Relaxed surfaces of Ni4GeSi3 (P21/m)

Miller indices refer to the conventional cell with roughly a = 5.3 Å, b = 3.3 Å, c = 11.4 Å, beta = 90.2°. A slab's termination, or an adsorbate's site, needn't be the most stable one. Unless it was free, the lattice is the bulk crystal's, which may come from another functional.

A (012) slab with O added as an adsorbate (Ge16Ni64OSi48), relaxed in r2SCAN with the first 64 atoms held:
129
Lattice="10.3503 0 0 -0.0131 13.1242 0 0 0 24.5842" pbc="T T F"
Ge 4.29 12.19 5.681
Ge 9.465 12.19 5.681
Si 4.279 5.554 5.912
Si 9.454 5.554 5.912
Si 3.485 8.905 5.928
Si 8.661 8.905 5.928
Si 3.506 2.257 5.999
Si 8.681 2.257 5.999
Ni 2.638 6.932 6.647
Ni 7.813 6.932 6.647
Ni 0.014 10.188 6.644
Ni 5.189 10.188 6.644
Ni 5.159 3.594 6.74
Ni 10.334 3.594 6.74
Ni 2.607 0.335 6.772
Ni 7.782 0.335 6.772
Ni 2.692 4.223 6.936
Ni 7.867 4.223 6.936
Ni 5.088 7.572 6.855
Ni 10.263 7.572 6.855
Ni 2.622 10.823 6.857
Ni 7.797 10.823 6.857
Ni 5.123 0.991 7.025
Ni 10.298 0.991 7.025
Ge 0.974 5.615 7.612
Ge 6.149 5.615 7.612
Si 1.619 8.869 7.562
Si 6.794 8.869 7.562
Si 0.932 12.146 7.585
Si 6.107 12.146 7.585
Si 1.643 2.303 7.657
Si 6.819 2.303 7.657
Ge 4.183 10.674 8.65
Ge 9.358 10.674 8.65
Si 3.557 0.825 8.728
Si 8.732 0.825 8.728
Si 4.199 4.094 8.711
Si 9.375 4.094 8.711
Si 3.56 7.383 8.652
Si 8.735 7.383 8.652
Ni 0.066 8.687 9.4
Ni 5.241 8.687 9.4
Ni 0.039 2.145 9.485
Ni 5.214 2.145 9.485
Ni 2.586 5.465 9.482
Ni 7.761 5.465 9.482
Ni 2.501 12.034 9.464
Ni 7.676 12.034 9.464
Ni 2.555 9.266 9.69
Ni 7.73 9.266 9.69
Ni 2.64 2.714 9.771
Ni 7.816 2.714 9.771
Ni 5.114 6.044 9.778
Ni 10.289 6.044 9.778
Ni 5.15 12.597 9.77
Ni 10.325 12.597 9.77
Si 1.63 7.341 10.53
Si 6.805 7.341 10.53
Si 0.954 10.637 10.533
Si 6.129 10.637 10.533
Si 1.643 0.786 10.567
Si 6.818 0.786 10.567
Ge 0.963 4.086 10.597
Ge 6.138 4.086 10.597
Si 9.383 2.486 11.548
Ge 4.185 9.043 11.494
Ge 9.342 9.018 11.474
Si 3.511 12.338 11.534
Si 8.694 12.344 11.523
Si 4.204 2.502 11.564
Si 3.521 5.77 11.553
Si 8.699 5.769 11.557
Ni 0.015 0.537 12.306
Ni 5.182 0.53 12.327
Ni 0.043 7.045 12.308
Ni 5.222 7.065 12.278
Ni 7.698 10.421 12.326
Ni 7.774 3.838 12.377
Ni 2.524 10.427 12.381
Ni 2.599 3.875 12.45
Ni 2.659 1.114 12.603
Ni 7.84 1.092 12.629
Ni 2.574 7.628 12.579
Ni 7.765 7.635 12.618
Ni 5.143 10.989 12.602
Ni 10.299 11 12.599
Ni 5.084 4.431 12.692
Ni 10.277 4.425 12.667
Si 0.881 8.989 13.21
Si 6.141 9.006 13.338
Si 6.776 5.73 13.418
Si 6.783 12.314 13.389
Si 1.589 12.352 13.427
Ge 0.971 2.447 13.464
Ge 6.148 2.442 13.457
Si 1.584 5.748 13.509
Ge 4.196 7.465 14.441
Si 3.551 10.914 14.444
Si 8.71 10.88 14.444
Si 9.429 0.928 14.53
Si 4.184 0.971 14.523
Si 8.698 4.187 14.495
Si 3.526 4.32 14.592
Ge 9.485 7.492 14.611
Ni 2.519 8.98 14.731
Ni 7.688 8.901 15.065
Ni 5.238 12.155 15.114
Ni 7.717 2.273 15.248
Ni 0.001 5.452 15.151
Ni 5.281 5.559 15.234
Ni 0.022 9.543 15.17
Ni 0.102 12.106 15.199
Ni 2.532 2.341 15.272
Ni 5.192 9.541 15.28
Ni 7.722 6.189 15.389
Ni 7.726 12.788 15.36
Ni 5.139 2.949 15.45
Ni 10.316 2.886 15.484
Ni 2.564 12.728 15.462
Ni 2.436 6.307 15.557
Si 6.099 7.591 16.111
Si 6.854 10.832 16.081
Si 6.877 4.222 16.155
Si 1.603 4.289 16.155
Si 1.688 10.685 16.158
Ge 0.878 0.93 16.431
Ge 6.018 0.951 16.429
Si 1.506 8.24 16.546
O 1.772 9.64 17.503

A (012) slab with O added as an adsorbate (Ge16Ni64OSi48), relaxed in r2SCAN with the first 64 atoms held:
129
Lattice="10.3503 0 0 -0.0131 13.1242 0 0 0 24.5842" pbc="T T F"
Ge 4.29 12.19 5.681
Ge 9.465 12.19 5.681
Si 4.279 5.554 5.912
Si 9.454 5.554 5.912
Si 3.485 8.905 5.928
Si 8.661 8.905 5.928
Si 3.506 2.257 5.999
Si 8.681 2.257 5.999
Ni 2.638 6.932 6.647
Ni 7.813 6.932 6.647
Ni 0.014 10.188 6.644
Ni 5.189 10.188 6.644
Ni 5.159 3.594 6.74
Ni 10.334 3.594 6.74
Ni 2.607 0.335 6.772
Ni 7.782 0.335 6.772
Ni 2.692 4.223 6.936
Ni 7.867 4.223 6.936
Ni 5.088 7.572 6.855
Ni 10.263 7.572 6.855
Ni 2.622 10.823 6.857
Ni 7.797 10.823 6.857
Ni 5.123 0.991 7.025
Ni 10.298 0.991 7.025
Ge 0.974 5.615 7.612
Ge 6.149 5.615 7.612
Si 1.619 8.869 7.562
Si 6.794 8.869 7.562
Si 0.932 12.146 7.585
Si 6.107 12.146 7.585
Si 1.643 2.303 7.657
Si 6.819 2.303 7.657
Ge 4.183 10.674 8.65
Ge 9.358 10.674 8.65
Si 3.557 0.825 8.728
Si 8.732 0.825 8.728
Si 4.199 4.094 8.711
Si 9.375 4.094 8.711
Si 3.56 7.383 8.652
Si 8.735 7.383 8.652
Ni 0.066 8.687 9.4
Ni 5.241 8.687 9.4
Ni 0.039 2.145 9.485
Ni 5.214 2.145 9.485
Ni 2.586 5.465 9.482
Ni 7.761 5.465 9.482
Ni 2.501 12.034 9.464
Ni 7.676 12.034 9.464
Ni 2.555 9.266 9.69
Ni 7.73 9.266 9.69
Ni 2.64 2.714 9.771
Ni 7.816 2.714 9.771
Ni 5.114 6.044 9.778
Ni 10.289 6.044 9.778
Ni 5.15 12.597 9.77
Ni 10.325 12.597 9.77
Si 1.63 7.341 10.53
Si 6.805 7.341 10.53
Si 0.954 10.637 10.533
Si 6.129 10.637 10.533
Si 1.643 0.786 10.567
Si 6.818 0.786 10.567
Ge 0.963 4.086 10.597
Ge 6.138 4.086 10.597
Ge 4.201 9.028 11.493
Ge 9.363 9.027 11.489
Si 3.514 12.335 11.519
Si 8.694 12.336 11.517
Si 4.204 2.482 11.552
Si 9.384 2.483 11.551
Si 3.534 5.78 11.563
Si 8.701 5.779 11.558
Ni 0.012 0.523 12.315
Ni 5.186 0.526 12.314
Ni 0.047 7.074 12.301
Ni 5.224 7.075 12.34
Ni 2.522 10.402 12.319
Ni 7.694 10.41 12.313
Ni 7.781 3.848 12.396
Ni 2.608 3.852 12.404
Ni 2.659 1.084 12.625
Ni 7.838 1.086 12.618
Ni 2.579 7.653 12.606
Ni 7.742 7.65 12.617
Ni 5.123 10.987 12.585
Ni 10.295 10.973 12.597
Ni 5.096 4.425 12.678
Ni 10.271 4.432 12.678
Ge 0.976 2.444 13.442
Ge 6.157 2.441 13.448
Si 1.601 5.74 13.435
Si 6.776 5.722 13.44
Si 0.956 9.018 13.369
Si 6.129 9.039 13.381
Si 1.6 12.291 13.367
Si 6.776 12.299 13.369
Si 3.525 10.819 14.429
Si 8.692 10.803 14.431
Si 4.231 0.969 14.507
Si 9.403 0.965 14.506
Si 3.55 4.249 14.534
Si 8.72 4.249 14.528
Ge 4.226 7.501 14.519
Ge 9.355 7.505 14.478
Ni 2.471 8.887 15.113
Ni 0.037 12.12 15.069
Ni 5.216 12.13 15.075
Ni 2.539 2.296 15.227
Ni 7.719 2.293 15.243
Ni 0.077 5.548 15.227
Ni 5.255 5.534 15.227
Ni 7.627 8.887 15.161
Ni 0.005 9.521 15.341
Ni 5.167 9.524 15.326
Ni 2.552 12.782 15.321
Ni 7.732 12.772 15.327
Ni 10.324 2.926 15.447
Ni 2.526 6.189 15.43
Ni 7.702 6.178 15.431
Ni 5.151 2.919 15.452
Si 6.847 4.225 16.146
Si 1.666 10.845 16.075
Si 6.827 10.832 16.061
Si 1.677 4.218 16.151
Si 0.893 7.568 16.156
Ge 0.867 0.925 16.411
Ge 6.05 0.925 16.408
Si 6.143 7.547 16.371
O 5.571 7.781 17.784

A (012) slab with O2H added as an adsorbate (Ge16HNi64O2Si48), relaxed in r2SCAN with the first 64 atoms held:
131
Lattice="10.3503 0 0 -0.0131 13.1242 0 0 0 24.5842" pbc="T T F"
Ge 4.29 12.19 5.681
Ge 9.465 12.19 5.681
Si 4.279 5.554 5.912
Si 9.454 5.554 5.912
Si 3.485 8.905 5.928
Si 8.661 8.905 5.928
Si 3.506 2.257 5.999
Si 8.681 2.257 5.999
Ni 2.638 6.932 6.647
Ni 7.813 6.932 6.647
Ni 0.014 10.188 6.644
Ni 5.189 10.188 6.644
Ni 5.159 3.594 6.74
Ni 10.334 3.594 6.74
Ni 2.607 0.335 6.772
Ni 7.782 0.335 6.772
Ni 2.692 4.223 6.936
Ni 7.867 4.223 6.936
Ni 5.088 7.572 6.855
Ni 10.263 7.572 6.855
Ni 2.622 10.823 6.857
Ni 7.797 10.823 6.857
Ni 5.123 0.991 7.025
Ni 10.298 0.991 7.025
Ge 0.974 5.615 7.612
Ge 6.149 5.615 7.612
Si 1.619 8.869 7.562
Si 6.794 8.869 7.562
Si 0.932 12.146 7.585
Si 6.107 12.146 7.585
Si 1.643 2.303 7.657
Si 6.819 2.303 7.657
Ge 4.183 10.674 8.65
Ge 9.358 10.674 8.65
Si 3.557 0.825 8.728
Si 8.732 0.825 8.728
Si 4.199 4.094 8.711
Si 9.375 4.094 8.711
Si 3.56 7.383 8.652
Si 8.735 7.383 8.652
Ni 0.066 8.687 9.4
Ni 5.241 8.687 9.4
Ni 0.039 2.145 9.485
Ni 5.214 2.145 9.485
Ni 2.586 5.465 9.482
Ni 7.761 5.465 9.482
Ni 2.501 12.034 9.464
Ni 7.676 12.034 9.464
Ni 2.555 9.266 9.69
Ni 7.73 9.266 9.69
Ni 2.64 2.714 9.771
Ni 7.816 2.714 9.771
Ni 5.114 6.044 9.778
Ni 10.289 6.044 9.778
Ni 5.15 12.597 9.77
Ni 10.325 12.597 9.77
Si 1.63 7.341 10.53
Si 6.805 7.341 10.53
Si 0.954 10.637 10.533
Si 6.129 10.637 10.533
Si 1.643 0.786 10.567
Si 6.818 0.786 10.567
Ge 0.963 4.086 10.597
Ge 6.138 4.086 10.597
Si 9.388 2.479 11.55
Ge 4.2 9.025 11.492
Ge 9.368 9.026 11.489
Si 3.514 12.334 11.518
Si 8.7 12.339 11.513
Si 4.203 2.481 11.553
Si 3.537 5.782 11.562
Si 8.707 5.779 11.556
Ni 0.016 0.522 12.318
Ni 5.185 0.522 12.317
Ni 0.048 7.075 12.307
Ni 2.52 10.401 12.314
Ni 7.698 10.412 12.299
Ni 7.785 3.843 12.386
Ni 2.607 3.855 12.397
Ni 5.226 7.077 12.358
Ni 2.659 1.08 12.626
Ni 7.84 1.083 12.619
Ni 2.575 7.653 12.606
Ni 7.745 7.652 12.62
Ni 5.122 10.983 12.587
Ni 10.294 10.97 12.599
Ni 5.096 4.425 12.682
Ni 10.272 4.43 12.678
Ge 0.98 2.445 13.446
Ge 6.161 2.439 13.447
Si 1.595 5.738 13.448
Si 6.794 5.713 13.431
Si 0.96 9.023 13.386
Si 6.142 9.051 13.382
Si 1.6 12.287 13.37
Si 6.78 12.295 13.362
Si 3.516 10.803 14.427
Si 8.691 10.796 14.424
Si 4.23 0.961 14.507
Si 9.409 0.961 14.507
Si 3.534 4.241 14.528
Si 8.72 4.232 14.524
Ge 4.186 7.492 14.507
Ge 9.359 7.498 14.484
Ni 0.036 12.113 15.073
Ni 5.217 12.114 15.062
Ni 2.539 2.287 15.237
Ni 7.718 2.282 15.247
Ni 0.07 5.536 15.238
Ni 5.259 5.523 15.202
Ni 2.461 8.877 15.155
Ni 7.633 8.884 15.204
Ni 2.554 12.771 15.322
Ni 7.733 12.773 15.317
Ni 5.148 2.921 15.447
Ni 7.711 6.154 15.448
Ni -0.003 9.512 15.355
Ni 5.182 9.511 15.35
Ni 10.326 2.918 15.454
Ni 2.514 6.179 15.455
Si 1.662 10.841 16.097
Si 6.847 10.85 16.083
Si 1.676 4.207 16.177
Si 6.851 4.208 16.163
Si 6.1 7.509 16.198
Si 0.87 7.554 16.206
Ge 0.868 0.913 16.417
Ge 6.043 0.913 16.411
O 5.537 7.549 17.787
H 3.833 8.404 17.789
O 4.73 8.772 17.894
